Relaxed structures from a DFT study of these cases:
- SiH3(NSi2H6) adsorbed on a full inhibitor layer of (dimethylamino)trimethylsilane (bound by SiMe3(NMe2) → SiC5H14N* + ½ H2; 2.0 per nm²) on bare W(110)
- the reaction SiH3(NSi2H6) → SiH2(NSi2H6)* + H* at a full inhibitor layer of (dimethylamino)trimethylsilane (bound by SiMe3(NMe2) → SiC5H14N* + ½ H2; 2.0 per nm²) on bare W(110)
- SiH3(NSi2H6) adsorbed on a full inhibitor layer of (dimethylamino)trimethylsilane (bound by SiMe3(NMe2) → SiC5H14N* + ½ H2; 2.0 per nm²), less one molecule per cell, on bare W(110)
- the reaction SiH3(NSi2H6) → SiH2(NSi2H6)* + H* at a full inhibitor layer of (dimethylamino)trimethylsilane (bound by SiMe3(NMe2) → SiC5H14N* + ½ H2; 2.0 per nm²), less one molecule per cell, on bare W(110)

They can include metastable forms and reference structures, such as a clean host or a free molecule. Learned potentials proposed many of the starting structures, and made any amorphous part.

A slab (C15H51N4Si6W84), relaxed in r2SCAN+rVV10 with the first 42 atoms held:
160
Lattice="12.9382 0 0 -5.9863 11.47 0 0 0 27.5" pbc="T T F"
W 3.862 0.273 6
W 11.586 0.819 6
W 6.373 1.365 6
W 1.159 1.912 6
W 8.883 2.458 6
W 3.669 3.004 6
W -1.545 3.55 6
W 6.179 4.096 6
W 0.965 4.643 6
W 8.69 5.189 6
W 3.476 5.735 6
W -1.738 6.281 6
W 5.986 6.827 6
W 0.772 7.374 6
W 8.497 7.92 6
W 3.283 8.466 6
W -1.931 9.012 6
W 5.793 9.558 6
W 0.579 10.104 6
W -4.635 10.651 6
W 3.09 11.197 6
W 0 0 8.235
W 7.724 0.546 8.235
W 2.51 1.092 8.235
W 10.235 1.639 8.235
W 5.021 2.185 8.235
W -0.193 2.731 8.235
W 7.531 3.277 8.235
W 2.317 3.823 8.235
W 10.042 4.37 8.235
W 4.828 4.916 8.235
W -0.386 5.462 8.235
W 7.338 6.008 8.235
W 2.124 6.554 8.235
W -3.09 7.101 8.235
W 4.635 7.647 8.235
W -0.579 8.193 8.235
W 7.145 8.739 8.235
W 1.931 9.285 8.235
W -3.283 9.832 8.235
W 4.441 10.378 8.235
W -0.772 10.924 8.235
W 3.865 0.268 10.467
W 11.595 0.827 10.478
W 6.37 1.371 10.457
W 1.163 1.908 10.507
W 8.882 2.467 10.472
W 3.669 2.975 10.458
W -1.527 3.569 10.462
W 6.182 4.114 10.468
W 0.962 4.641 10.469
W 8.681 5.189 10.48
W 3.469 5.717 10.469
W -1.763 6.272 10.463
W 5.975 6.836 10.466
W 0.763 7.375 10.492
W 8.483 7.907 10.478
W 3.274 8.463 10.495
W -1.928 9.006 10.463
W 5.811 9.565 10.458
W 0.587 10.104 10.485
W -4.621 10.659 10.471
W 3.077 11.185 10.467
W 10.235 1.674 12.548
W 5.076 2.155 12.582
W 7.56 3.255 12.646
W 4.82 4.912 12.589
W -3.133 7.087 12.627
W 4.617 7.678 12.613
W -0.583 8.214 12.603
W 7.116 8.778 12.61
W -3.299 9.809 12.586
W 4.428 10.373 12.617
W -0.731 10.91 12.612
W 0.006 0.042 12.725
W 7.756 0.514 12.661
W -0.179 2.71 12.72
W 2.341 3.77 12.679
W 9.978 4.377 12.723
W -0.455 5.438 12.688
W 7.278 6.039 12.726
W 2.145 6.598 12.697
W 2.576 1.049 12.761
W 1.892 9.252 12.841
C 9.418 0.363 14.273
H 2.602 4.059 14.441
Si 1.166 5.01 14.508
H -0.425 5.751 14.469
H 2.078 6.483 14.513
H 4.256 11.021 14.483
C -0.179 1.223 14.669
H 9.954 1.26 14.679
H 8.004 3.226 14.715
C 8.993 3.795 14.66
H -0.047 2.346 14.787
H -3.501 7.537 14.899
H 5.004 5.194 15.012
H 11.79 1.027 15.145
N 7.012 5.844 15.095
H -2.935 10.096 15.087
H -1.468 11.087 15.113
N 2.735 0.737 15.2
H 9.643 3.103 15.208
H 6.183 3.88 15.241
H 4.385 2.061 15.275
H 7.319 7.915 15.323
N 2.091 9.488 15.308
H 6.118 0.816 15.401
H 5.632 7.405 15.366
C 5.951 4.908 15.51
H -2.166 6.553 15.522
H 3.165 7.686 15.499
H 4.174 9.123 15.52
H -4.986 9.628 15.473
C -2.48 10.992 15.52
H -0.014 9.49 15.55
Si 8.628 5.293 15.692
C -3.212 6.804 15.68
C 6.646 7.145 15.682
H 0.753 7.909 15.721
Si 2.376 11.235 15.698
C 3.464 1.86 15.834
H 2.859 2.761 15.809
Si 1.055 0.579 15.879
C 3.226 8.708 15.866
C 0.857 8.972 15.949
C 6.84 0.705 16.204
N 1.08 4.907 16.266
C -5.277 10.27 16.302
H -1.413 3.986 16.389
H 6.585 10.141 16.449
H 7.167 1.71 16.491
H 3.555 5.767 16.491
H 5.771 4.982 16.591
H -3.294 7.352 16.626
H -2.399 10.844 16.61
H 6.679 7.115 16.782
H 3.724 1.622 16.873
H 3.201 8.71 16.962
H 0.898 9.094 17.042
H 6.372 0.245 17.08
Si -0.43 4.826 17.116
H 4.464 10.95 17.103
H -4.764 9.948 17.212
C 3.466 11.372 17.23
Si 2.425 5.273 17.297
H -1.002 6.173 17.364
H 9.57 0.969 17.451
C 0.987 1.471 17.525
H 1.204 2.535 17.458
C 8.445 4.777 17.496
H 7.833 3.879 17.613
H -0.023 1.36 17.933
H 9.434 4.548 17.903
H 2.873 4.089 18.077
H 8.017 5.564 18.122
H 3.013 10.91 18.113
H 1.679 1.033 18.25
H 2.036 6.326 18.277
H -0.166 4.234 18.455

A slab (C15H51N4Si6W84), relaxed in r2SCAN+rVV10 with the first 42 atoms held:
160
Lattice="12.9382 0 0 -5.9863 11.47 0 0 0 27.5" pbc="T T F"
W 3.862 0.273 6
W 11.586 0.819 6
W 6.373 1.365 6
W 1.159 1.912 6
W 8.883 2.458 6
W 3.669 3.004 6
W -1.545 3.55 6
W 6.179 4.096 6
W 0.965 4.643 6
W 8.69 5.189 6
W 3.476 5.735 6
W -1.738 6.281 6
W 5.986 6.827 6
W 0.772 7.374 6
W 8.497 7.92 6
W 3.283 8.466 6
W -1.931 9.012 6
W 5.793 9.558 6
W 0.579 10.104 6
W -4.635 10.651 6
W 3.09 11.197 6
W 0 0 8.235
W 7.724 0.546 8.235
W 2.51 1.092 8.235
W 10.235 1.639 8.235
W 5.021 2.185 8.235
W -0.193 2.731 8.235
W 7.531 3.277 8.235
W 2.317 3.823 8.235
W 10.042 4.37 8.235
W 4.828 4.916 8.235
W -0.386 5.462 8.235
W 7.338 6.008 8.235
W 2.124 6.554 8.235
W -3.09 7.101 8.235
W 4.635 7.647 8.235
W -0.579 8.193 8.235
W 7.145 8.739 8.235
W 1.931 9.285 8.235
W -3.283 9.832 8.235
W 4.441 10.378 8.235
W -0.772 10.924 8.235
W 3.865 0.268 10.466
W 11.597 0.826 10.479
W 6.372 1.371 10.455
W 1.164 1.912 10.505
W 8.882 2.467 10.473
W 3.672 2.976 10.452
W -1.532 3.568 10.461
W 6.183 4.112 10.468
W 0.958 4.644 10.473
W 8.68 5.189 10.482
W 3.466 5.716 10.471
W -1.769 6.275 10.454
W 5.976 6.834 10.468
W 0.762 7.382 10.492
W 8.48 7.907 10.474
W 3.274 8.461 10.499
W -1.926 9.008 10.463
W 5.81 9.564 10.457
W 0.59 10.107 10.483
W -4.621 10.659 10.472
W 3.078 11.183 10.466
W 10.235 1.669 12.549
W 5.079 2.157 12.579
W 7.558 3.249 12.646
W 4.821 4.908 12.59
W -3.137 7.08 12.633
W 4.616 7.673 12.613
W -0.577 8.22 12.614
W 7.121 8.773 12.605
W -3.292 9.809 12.586
W 4.432 10.371 12.616
W -0.727 10.91 12.608
W 0.004 0.045 12.719
W 7.758 0.509 12.661
W -0.188 2.715 12.728
W 2.334 3.771 12.667
W 9.977 4.364 12.734
W -0.454 5.42 12.676
W 7.286 6.038 12.732
W 2.147 6.584 12.714
W 2.579 1.049 12.759
W 1.892 9.247 12.846
H -1.392 6.858 13.672
C 9.418 0.359 14.276
H 2.458 3.973 14.456
Si 1.111 5.022 14.51
H 2.156 6.442 14.516
H 4.257 11.021 14.487
C -0.18 1.241 14.67
H 9.95 1.259 14.682
H 8.011 3.178 14.719
C 8.977 3.783 14.672
H -0.038 2.359 14.803
H 4.962 5.17 14.975
H -3.509 7.499 15.04
H 11.791 1.047 15.149
N 6.974 5.815 15.103
H -2.956 10.081 15.062
H -1.479 11.058 15.11
N 2.733 0.726 15.193
H 9.65 3.104 15.21
H 6.14 3.852 15.213
H 4.393 2.034 15.27
N 2.095 9.481 15.305
H 6.111 0.793 15.384
H 5.594 7.378 15.369
H 7.284 7.883 15.364
H -5.014 9.622 15.449
C 5.902 4.877 15.485
H 3.179 7.686 15.495
H 4.181 9.129 15.519
H -0.01 9.464 15.549
C -2.495 10.97 15.507
Si 8.571 5.247 15.737
H -2.226 6.512 15.729
C 6.601 7.111 15.699
H 0.772 7.89 15.721
Si 2.372 11.228 15.698
C 3.474 1.838 15.833
H 2.88 2.746 15.819
C -3.28 6.76 15.826
Si 1.052 0.575 15.873
C 3.236 8.708 15.863
C 0.867 8.954 15.948
C 6.826 0.686 16.193
N 1.048 4.953 16.278
C -5.297 10.265 16.281
H -1.448 4.041 16.405
H 6.564 10.146 16.429
H 7.141 1.692 16.488
H 3.532 5.798 16.495
H 5.698 4.941 16.562
H -2.425 10.808 16.595
H 6.612 7.065 16.799
H -3.423 7.273 16.784
H 3.738 1.589 16.869
H 3.21 8.708 16.96
H 0.907 9.078 17.041
H 6.355 0.218 17.063
H 4.447 10.944 17.123
Si -0.445 4.838 17.151
H -4.786 9.932 17.189
C 3.45 11.371 17.237
Si 2.406 5.298 17.302
H 9.556 0.968 17.455
C 0.995 1.459 17.522
H 1.207 2.524 17.455
C 8.332 4.672 17.516
H -1 6.175 17.48
H 7.727 3.766 17.593
H -0.009 1.343 17.941
H 9.313 4.443 17.944
H 2.862 4.098 18.057
H 2.985 10.915 18.117
H 1.697 1.022 18.238
H 7.879 5.438 18.152
H 2.035 6.334 18.307
H -0.163 4.183 18.458

A slab (C10H37N3Si5W84), relaxed in r2SCAN+rVV10 with the first 42 atoms held:
139
Lattice="12.9382 0 0 -5.9863 11.47 0 0 0 25" pbc="T T F"
W 3.862 0.273 6
W 11.586 0.819 6
W 6.373 1.365 6
W 1.159 1.912 6
W 8.883 2.458 6
W 3.669 3.004 6
W -1.545 3.55 6
W 6.179 4.096 6
W 0.965 4.643 6
W 8.69 5.189 6
W 3.476 5.735 6
W -1.738 6.281 6
W 5.986 6.827 6
W 0.772 7.374 6
W 8.497 7.92 6
W 3.283 8.466 6
W -1.931 9.012 6
W 5.793 9.558 6
W 0.579 10.104 6
W -4.635 10.651 6
W 3.09 11.197 6
W 0 0 8.235
W 7.724 0.546 8.235
W 2.51 1.092 8.235
W 10.235 1.639 8.235
W 5.021 2.185 8.235
W -0.193 2.731 8.235
W 7.531 3.277 8.235
W 2.317 3.823 8.235
W 10.042 4.37 8.235
W 4.828 4.916 8.235
W -0.386 5.462 8.235
W 7.338 6.008 8.235
W 2.124 6.554 8.235
W -3.09 7.101 8.235
W 4.635 7.647 8.235
W -0.579 8.193 8.235
W 7.145 8.739 8.235
W 1.931 9.285 8.235
W -3.283 9.832 8.235
W 4.441 10.378 8.235
W -0.772 10.924 8.235
W -4.625 10.662 10.446
W 3.872 0.269 10.468
W 11.569 0.836 10.467
W 6.374 1.357 10.463
W 1.152 1.917 10.463
W 8.88 2.461 10.494
W 3.663 2.997 10.461
W -1.553 3.555 10.452
W 6.182 4.109 10.49
W 0.938 4.645 10.471
W 8.686 5.183 10.485
W 3.47 5.728 10.473
W -1.746 6.267 10.481
W 5.983 6.827 10.465
W 0.783 7.39 10.487
W 8.494 7.907 10.488
W 3.284 8.469 10.472
W -1.907 9.015 10.463
W 5.808 9.552 10.452
W 0.593 10.104 10.481
W 3.07 11.183 10.48
W 2.516 1.112 12.613
W 10.25 1.631 12.626
W 4.833 4.955 12.628
W -0.396 5.442 12.622
W 2.125 6.568 12.625
W -3.094 7.057 12.63
W 4.6 7.658 12.606
W -0.596 8.186 12.617
W 7.115 8.734 12.619
W 4.411 10.341 12.616
W 7.764 0.505 12.676
W 5.069 2.231 12.688
W -0.19 2.699 12.713
W 7.58 3.263 12.669
W 2.341 3.865 12.692
W 10.016 4.369 12.72
W -3.316 9.79 12.668
W -0.793 10.939 12.705
W 6.955 11.433 12.659
W 7.313 6.047 12.759
W 1.874 9.239 12.805
C 9.417 0.241 14.328
H -3.722 9.754 14.444
H 7.123 11.059 14.444
H 5.051 2.099 14.503
H 0.186 2.862 14.519
H 2.22 3.84 14.507
H 4.242 10.869 14.49
H -0.891 11.339 14.502
C 8.983 3.766 14.648
Si 0.713 1.237 14.714
Si 3.464 2.678 14.65
H 7.954 3.281 14.736
Si -2.549 11.043 14.701
H 9.99 1.079 14.806
N 2.527 1.136 14.903
N 7.236 6.08 15.13
H -2.71 7.276 15.087
H 9.597 3.028 15.181
H 5.142 5.771 15.16
N 1.915 9.294 15.205
H 6.218 7.921 15.312
H 7.987 8.064 15.297
H 6.099 4.298 15.417
H 2.543 7.283 15.363
H 0.308 7.945 15.441
H 3.866 8.46 15.375
H -0.163 9.656 15.473
H 6.426 1.055 15.629
C 6.043 5.362 15.644
Si 8.754 5.268 15.722
C 7.151 7.463 15.658
C 2.854 8.266 15.732
Si 2.409 10.983 15.73
C 0.593 8.944 15.79
H -1.857 6.009 15.95
C -2.816 6.531 15.89
H 3.799 3.217 16.005
H 0.168 1.209 16.105
H -2.305 10.55 16.094
C 7.024 0.578 16.402
H 5.941 5.499 16.727
H -2.961 7.093 16.82
H 7.153 7.465 16.757
H 2.843 8.25 16.828
H 0.647 8.927 16.888
H 4.512 10.237 16.909
H 7.509 1.361 16.994
H 6.363 0.025 17.073
C 3.608 10.793 17.165
H 9.905 0.325 17.475
H 7.709 3.885 17.546
C 8.448 4.686 17.486
H 9.389 4.297 17.887
H 3.147 10.316 18.034
H 8.129 5.494 18.15

A slab (C10H37N3Si5W84), relaxed in r2SCAN+rVV10 with the first 42 atoms held:
139
Lattice="12.9382 0 0 -5.9863 11.47 0 0 0 25" pbc="T T F"
W 3.862 0.273 6
W 11.586 0.819 6
W 6.373 1.365 6
W 1.159 1.912 6
W 8.883 2.458 6
W 3.669 3.004 6
W -1.545 3.55 6
W 6.179 4.096 6
W 0.965 4.643 6
W 8.69 5.189 6
W 3.476 5.735 6
W -1.738 6.281 6
W 5.986 6.827 6
W 0.772 7.374 6
W 8.497 7.92 6
W 3.283 8.466 6
W -1.931 9.012 6
W 5.793 9.558 6
W 0.579 10.104 6
W -4.635 10.651 6
W 3.09 11.197 6
W 0 0 8.235
W 7.724 0.546 8.235
W 2.51 1.092 8.235
W 10.235 1.639 8.235
W 5.021 2.185 8.235
W -0.193 2.731 8.235
W 7.531 3.277 8.235
W 2.317 3.823 8.235
W 10.042 4.37 8.235
W 4.828 4.916 8.235
W -0.386 5.462 8.235
W 7.338 6.008 8.235
W 2.124 6.554 8.235
W -3.09 7.101 8.235
W 4.635 7.647 8.235
W -0.579 8.193 8.235
W 7.145 8.739 8.235
W 1.931 9.285 8.235
W -3.283 9.832 8.235
W 4.441 10.378 8.235
W -0.772 10.924 8.235
W -4.626 10.666 10.443
W 3.876 0.27 10.473
W 11.569 0.835 10.47
W 6.375 1.357 10.465
W 1.153 1.916 10.465
W 8.88 2.463 10.493
W 3.662 2.998 10.46
W -1.555 3.555 10.456
W 6.18 4.11 10.491
W 0.939 4.641 10.47
W 8.689 5.184 10.493
W 3.468 5.729 10.472
W -1.743 6.258 10.473
W 5.982 6.822 10.46
W 0.783 7.389 10.486
W 8.494 7.903 10.486
W 3.284 8.469 10.473
W -1.913 9.014 10.469
W 5.809 9.551 10.451
W 0.59 10.107 10.479
W 3.072 11.181 10.479
W 2.517 1.101 12.611
W 10.251 1.631 12.627
W 4.833 4.952 12.628
W -0.407 5.453 12.616
W 2.131 6.565 12.625
W -3.107 7.078 12.649
W 4.596 7.653 12.608
W -0.575 8.197 12.604
W 7.093 8.735 12.597
W 4.413 10.342 12.613
W 7.762 0.503 12.672
W 5.069 2.23 12.687
W -0.194 2.696 12.71
W 7.579 3.264 12.67
W 2.338 3.865 12.688
W 10.002 4.384 12.728
W -3.271 9.773 12.682
W -0.792 10.935 12.716
W 6.966 11.432 12.671
W 7.31 6.047 12.767
W 1.88 9.238 12.813
H -3.317 8.456 13.964
C 9.422 0.235 14.318
H 5.044 2.07 14.499
H 0.203 2.871 14.513
H 2.234 3.859 14.503
H 4.248 10.861 14.48
H 7.161 11.051 14.453
Si 3.47 2.687 14.649
C 8.948 3.727 14.649
H -1.025 11.301 14.569
Si 0.709 1.253 14.724
H 7.927 3.218 14.72
Si -2.637 11.023 14.725
H 10.003 1.071 14.791
N 2.518 1.165 14.904
H 5.137 5.889 15.135
H 9.57 2.983 15.162
N 7.246 6.081 15.151
N 1.931 9.291 15.212
H -2.532 6.998 15.338
H 6.35 7.992 15.288
H 6.008 4.364 15.396
H 2.55 7.277 15.372
H 8.122 8.009 15.384
H 3.879 8.448 15.375
H 0.31 7.957 15.458
H -0.143 9.673 15.493
C 6.003 5.427 15.634
H 6.297 0.854 15.691
C 7.228 7.466 15.685
C 2.867 8.26 15.736
Si 2.43 10.977 15.73
Si 8.694 5.171 15.792
C 0.608 8.953 15.805
H 3.815 3.236 15.997
H 0.159 1.225 16.113
C -2.798 6.298 16.131
H -2.514 10.474 16.12
H -1.919 5.663 16.29
C 7.049 0.56 16.418
H 5.884 5.556 16.716
H 7.532 1.469 16.79
H 7.16 7.46 16.782
H 2.862 8.246 16.833
H 0.67 8.936 16.901
H 4.558 10.262 16.881
H -2.978 6.865 17.05
C 3.646 10.798 17.153
H 6.564 0.076 17.269
H 9.927 0.333 17.469
H 7.437 3.769 17.475
C 8.24 4.507 17.495
H 9.126 4.022 17.917
H 3.204 10.303 18.022
H 7.952 5.3 18.191

A slab (C10H37N3Si5W84), relaxed in r2SCAN+rVV10 with the first 42 atoms held:
139
Lattice="12.9382 0 0 -5.9863 11.47 0 0 0 25" pbc="T T F"
W 3.862 0.273 6
W 11.586 0.819 6
W 6.373 1.365 6
W 1.159 1.912 6
W 8.883 2.458 6
W 3.669 3.004 6
W -1.545 3.55 6
W 6.179 4.096 6
W 0.965 4.643 6
W 8.69 5.189 6
W 3.476 5.735 6
W -1.738 6.281 6
W 5.986 6.827 6
W 0.772 7.374 6
W 8.497 7.92 6
W 3.283 8.466 6
W -1.931 9.012 6
W 5.793 9.558 6
W 0.579 10.104 6
W -4.635 10.651 6
W 3.09 11.197 6
W 0 0 8.235
W 7.724 0.546 8.235
W 2.51 1.092 8.235
W 10.235 1.639 8.235
W 5.021 2.185 8.235
W -0.193 2.731 8.235
W 7.531 3.277 8.235
W 2.317 3.823 8.235
W 10.042 4.37 8.235
W 4.828 4.916 8.235
W -0.386 5.462 8.235
W 7.338 6.008 8.235
W 2.124 6.554 8.235
W -3.09 7.101 8.235
W 4.635 7.647 8.235
W -0.579 8.193 8.235
W 7.145 8.739 8.235
W 1.931 9.285 8.235
W -3.283 9.832 8.235
W 4.441 10.378 8.235
W -0.772 10.924 8.235
W -4.625 10.659 10.447
W 3.869 0.27 10.466
W 11.57 0.835 10.469
W 6.375 1.355 10.462
W 1.15 1.916 10.466
W 8.88 2.461 10.494
W 3.664 2.998 10.459
W -1.55 3.555 10.457
W 6.18 4.108 10.489
W 0.931 4.65 10.463
W 8.686 5.182 10.485
W 3.467 5.732 10.477
W -1.752 6.267 10.479
W 5.982 6.826 10.467
W 0.783 7.389 10.487
W 8.493 7.906 10.488
W 3.284 8.469 10.472
W -1.907 9.014 10.464
W 5.809 9.55 10.452
W 0.593 10.105 10.479
W 3.07 11.184 10.48
W 2.515 1.106 12.617
W 10.254 1.628 12.626
W 4.819 4.954 12.636
W -0.396 5.421 12.633
W 2.131 6.569 12.641
W -3.09 7.053 12.628
W 4.598 7.659 12.605
W -0.591 8.194 12.614
W 7.119 8.73 12.62
W 4.409 10.339 12.617
W 7.764 0.508 12.674
W 5.054 2.235 12.672
W -0.18 2.679 12.729
W 7.578 3.261 12.665
W 2.341 3.845 12.695
W 10.022 4.364 12.72
W -3.313 9.788 12.666
W -0.794 10.946 12.707
W 6.954 11.424 12.662
W 7.31 6.046 12.756
W 1.872 9.24 12.802
H 1.335 5.251 13.761
C 9.418 0.246 14.325
H -3.712 9.747 14.444
H 7.115 11.044 14.449
H 4.959 2.202 14.528
H 0.284 2.863 14.519
H 4.231 10.866 14.494
H -0.89 11.383 14.496
C 8.975 3.766 14.649
Si 0.715 1.21 14.73
Si 3.381 2.703 14.651
H 7.946 3.279 14.733
Si -2.538 11.028 14.708
H 9.998 1.081 14.801
N 2.519 1.097 14.903
H 5.13 5.766 15.145
N 7.224 6.077 15.124
H -2.727 7.277 15.061
H 9.587 3.029 15.184
N 1.92 9.307 15.204
H 6.203 7.917 15.31
H 7.971 8.062 15.293
H 6.088 4.292 15.412
H 2.577 7.305 15.366
H 0.326 7.94 15.429
H 3.881 8.501 15.382
H -0.163 9.647 15.456
H 6.419 1.084 15.606
C 6.03 5.357 15.634
Si 8.742 5.269 15.718
C 7.137 7.459 15.654
C 2.87 8.292 15.736
Si 2.395 11.002 15.724
C 0.598 8.942 15.779
H -1.869 6.015 15.929
C -2.829 6.535 15.869
H 3.628 3.241 16.032
H 0.167 1.191 16.12
H -2.281 10.526 16.096
C 7.004 0.596 16.383
H 5.92 5.498 16.716
H -2.971 7.108 16.793
H 7.141 7.46 16.754
H 2.855 8.278 16.832
H 0.643 8.926 16.877
H 4.494 10.279 16.929
H 6.33 0.04 17.038
H 7.483 1.372 16.991
C 3.583 10.828 17.172
H 9.867 0.365 17.479
C 8.442 4.698 17.486
H 7.701 3.898 17.55
H 9.382 4.308 17.887
H 3.117 10.352 18.039
H 8.125 5.509 18.147
